Relaxed structures: Pm-3m ScPt(110) on Cmc21 Ca3Ti2O7(100)

6 cells of ScPt(110) on 3 of Ca3Ti2O7(100), with [1-11] along [001]; the film is strained by +0.8% and −4.4% in the plane and +1.9% along its normal. The learned potential PET-MAD placed the film on the substrate, for up to three pairs of terminations. DFT then relaxed up to 6 Å on each side of the interface, with the rest of the substrate held and the rest of the film rigid, and the same atoms of each slab alone.

The interface (36 Ca, 84 O, 30 Pt, 30 Sc and 24 Ti atoms), relaxed in r2SCAN+rVV10:
204
Lattice="0 5.4357 0 -16.1987 0 0 0 0 43.2" pbc="T T F"
O -12.494 0.065 6.973
O -7.094 0.065 6.973
O -1.694 0.065 6.973
O -14.5 2.784 6.973
O -9.101 2.784 6.973
O -3.701 2.784 6.973
Ca -14.742 0.459 7.184
Ca -9.342 0.459 7.184
Ca -3.943 0.459 7.184
Ca -12.248 3.181 7.185
Ca -6.848 3.181 7.185
Ca -1.449 3.181 7.185
O -11.047 1.801 8.596
O -5.648 1.801 8.596
O -0.248 1.801 8.596
O -15.947 4.52 8.597
O -10.547 4.52 8.597
O -5.148 4.52 8.597
Ti -12.145 0.261 8.829
Ti -6.745 0.261 8.829
Ti -1.346 0.261 8.829
Ti -14.849 2.978 8.827
Ti -9.449 2.978 8.827
Ti -4.05 2.978 8.827
O -13.743 1.294 9.129
O -8.344 1.294 9.129
O -2.944 1.294 9.129
O -13.252 4.013 9.13
O -7.853 4.013 9.13
O -2.453 4.013 9.13
Ca -14.836 0.009 10.791
Ca -9.436 0.009 10.791
Ca -4.036 0.009 10.791
O -11.767 0.291 10.776
O -6.367 0.291 10.776
O -0.968 0.291 10.776
Ca -12.159 2.73 10.792
Ca -6.759 2.73 10.792
Ca -1.359 2.73 10.792
O -15.23 3.008 10.777
O -9.83 3.008 10.777
O -4.431 3.008 10.777
O -13.708 1.343 12.4
O -8.308 1.343 12.4
O -2.909 1.343 12.4
O -13.29 4.061 12.4
O -7.89 4.061 12.4
O -2.491 4.061 12.4
Ti -12.147 0.228 12.695
Ti -6.748 0.228 12.695
Ti -1.348 0.228 12.695
Ti -14.851 2.946 12.695
Ti -9.451 2.946 12.695
Ti -4.052 2.946 12.695
O -11.01 1.768 12.933
O -5.61 1.768 12.933
O -0.211 1.768 12.933
O -15.988 4.486 12.933
O -10.588 4.486 12.933
O -5.189 4.486 12.933
Ca -14.805 0.407 14.407
Ca -9.406 0.407 14.407
Ca -4.006 0.407 14.407
Ca -12.193 3.125 14.407
Ca -6.793 3.125 14.407
Ca -1.393 3.125 14.407
O -12.486 0.103 14.601
O -7.086 0.103 14.601
O -1.687 0.103 14.601
O -14.512 2.821 14.601
O -9.112 2.821 14.601
O -3.713 2.821 14.601
O -15.186 0.103 16.634
O -9.786 0.103 16.634
O -4.387 0.103 16.634
O -11.812 2.821 16.634
O -6.413 2.821 16.634
O -1.013 2.821 16.634
Ca -12.106 0.407 16.829
Ca -6.706 0.407 16.829
Ca -1.306 0.407 16.829
Ca -14.892 3.125 16.829
Ca -9.493 3.125 16.829
Ca -4.093 3.125 16.829
O -13.71 1.768 18.303
O -8.31 1.768 18.303
O -2.911 1.768 18.303
O -13.288 4.486 18.303
O -7.888 4.486 18.303
O -2.489 4.486 18.303
Ti -14.847 0.228 18.541
Ti -9.447 0.228 18.541
Ti -4.048 0.228 18.541
Ti -12.151 2.946 18.541
Ti -6.751 2.946 18.541
Ti -1.352 2.946 18.541
O -11.008 1.343 18.835
O -5.609 1.343 18.835
O -0.209 1.343 18.835
O -15.99 4.061 18.835
O -10.59 4.061 18.835
O -5.191 4.061 18.835
Ca -1.322 0.006 20.445
Ca -6.72 0.021 20.466
O -14.448 0.259 20.476
O -9.077 0.286 20.504
O -3.672 0.312 20.476
Ca -14.867 2.713 20.453
Ca -9.497 2.728 20.483
Ca -4.094 2.737 20.456
O -12.505 2.992 20.499
O -7.144 3.011 20.497
O -1.752 3.011 20.465
Ca -12.103 5.426 20.461
O -10.974 1.343 22.139
O -0.192 1.354 22.114
O -16.017 4.065 22.098
O -5.205 4.122 22.117
O -5.597 1.408 22.17
O -10.629 4.078 22.246
Ti -4.03 0.237 22.345
Ti -1.377 2.922 22.326
Ti -14.836 0.166 22.351
Ti -9.402 0.204 22.389
Ti -12.179 2.854 22.385
Ti -6.773 2.975 22.384
O -13.679 1.677 22.615
O -2.894 1.771 22.608
O -7.893 4.511 22.618
O -2.518 4.476 22.619
O -8.282 1.769 22.703
O -13.347 4.377 22.672
Ca -12.051 0.211 24.034
Ca -1.315 0.365 24.033
Ca -4.087 3.146 24.05
Ca -6.694 0.444 24.086
Ca -14.893 3.018 24.055
Ca -9.538 3.042 24.131
O -15.19 0.097 24.324
O -4.313 0.224 24.344
O -1.063 2.837 24.307
O -9.704 0.091 24.426
O -11.887 2.625 24.409
O -6.443 3.076 24.39
Sc -15.041 0.154 26.309
Sc -4.031 0.399 26.306
Sc -1.249 2.95 26.264
Sc -9.516 0.153 26.433
Sc -12.137 2.454 26.412
Sc -6.602 3.316 26.404
Pt -6.846 0.684 27.034
Pt -12.264 5.095 26.995
Pt -1.441 0.186 27.073
Pt -14.779 2.835 27.064
Pt -9.357 2.862 27.051
Pt -3.931 3.155 27.063
Sc -5.43 0.019 29.141
Sc -0.098 1.789 29.074
Sc -10.778 3.882 29.104
Sc -13.471 0.325 29.163
Pt -10.792 1.154 29.174
Pt -2.883 1.302 29.224
Sc -8.099 1.92 29.158
Sc -2.576 4.025 29.152
Pt -16.021 4.524 29.207
Pt -8.114 4.641 29.247
Pt -5.492 2.738 29.312
Pt -13.361 3.039 29.363
Sc -9.435 0.188 31.506
Sc -1.336 0.188 31.506
Pt -14.835 1.094 31.506
Pt -6.735 1.094 31.506
Sc -12.135 2 31.506
Sc -4.036 2 31.506
Pt -9.435 2.906 31.506
Pt -1.336 2.906 31.506
Sc -14.835 3.812 31.506
Sc -6.735 3.812 31.506
Pt -12.135 4.718 31.506
Pt -4.036 4.718 31.506
Sc -13.49 0.179 33.825
Sc -5.391 0.179 33.825
Sc -16.19 1.991 33.825
Sc -8.091 1.991 33.825
Sc -10.79 3.803 33.825
Sc -2.691 3.803 33.825
Pt -10.795 1.087 33.879
Pt -2.696 1.087 33.879
Pt -13.495 2.898 33.879
Pt -5.395 2.898 33.879
Pt -16.195 4.71 33.879
Pt -8.095 4.71 33.879
Pt -14.843 1.083 35.949
Pt -6.743 1.083 35.949
Pt -9.443 2.895 35.949
Pt -1.344 2.895 35.949
Pt -12.143 4.707 35.949
Pt -4.044 4.707 35.949
Sc -9.442 0.18 36.25
Sc -1.343 0.18 36.25
Sc -12.142 1.991 36.25
Sc -4.043 1.991 36.25
Sc -14.842 3.803 36.25
Sc -6.743 3.803 36.25

The strained slab of Pm-3m ScPt(110) alone (30 Pt and 30 Sc atoms), relaxed in r2SCAN+rVV10:
60
Lattice="0 5.4357 0 -16.1987 0 0 0 0 23.04" pbc="T T F"
Sc -9.432 0.188 6.769
Sc -1.333 0.188 6.769
Sc -12.132 2 6.769
Sc -4.033 1.999 6.77
Sc -14.832 3.811 6.769
Sc -6.733 3.811 6.769
Pt -14.832 1.093 7.064
Pt -6.733 1.093 7.065
Pt -9.433 2.906 7.064
Pt -1.333 2.906 7.065
Pt -12.132 4.718 7.064
Pt -4.033 4.717 7.064
Sc -13.483 0.188 9.194
Sc -5.382 0.189 9.194
Pt -10.784 1.095 9.163
Pt -2.683 1.094 9.162
Sc -16.181 2.001 9.194
Sc -8.083 2 9.194
Pt -13.481 2.905 9.162
Pt -5.383 2.906 9.164
Sc -10.781 3.814 9.194
Sc -2.683 3.812 9.194
Pt -16.183 4.718 9.165
Pt -8.081 4.718 9.163
Sc -9.432 0.188 11.523
Sc -1.333 0.188 11.523
Pt -14.832 1.094 11.523
Pt -6.732 1.094 11.523
Sc -12.132 2 11.523
Sc -4.032 2 11.523
Pt -9.432 2.906 11.523
Pt -1.333 2.906 11.523
Sc -14.832 3.812 11.523
Sc -6.732 3.812 11.523
Pt -12.132 4.718 11.523
Pt -4.032 4.718 11.523
Sc -13.487 0.179 13.842
Sc -5.388 0.179 13.842
Sc -16.187 1.991 13.842
Sc -8.088 1.991 13.842
Sc -10.787 3.803 13.842
Sc -2.688 3.803 13.842
Pt -10.792 1.086 13.896
Pt -2.692 1.086 13.896
Pt -13.492 2.898 13.896
Pt -5.392 2.898 13.896
Pt -16.191 4.71 13.896
Pt -8.092 4.71 13.896
Pt -14.84 1.083 15.966
Pt -6.74 1.083 15.966
Pt -9.44 2.894 15.966
Pt -1.341 2.894 15.966
Pt -12.14 4.706 15.966
Pt -4.04 4.706 15.966
Sc -9.439 0.179 16.267
Sc -1.34 0.179 16.267
Sc -12.139 1.991 16.267
Sc -4.04 1.991 16.267
Sc -14.839 3.803 16.267
Sc -6.739 3.803 16.267
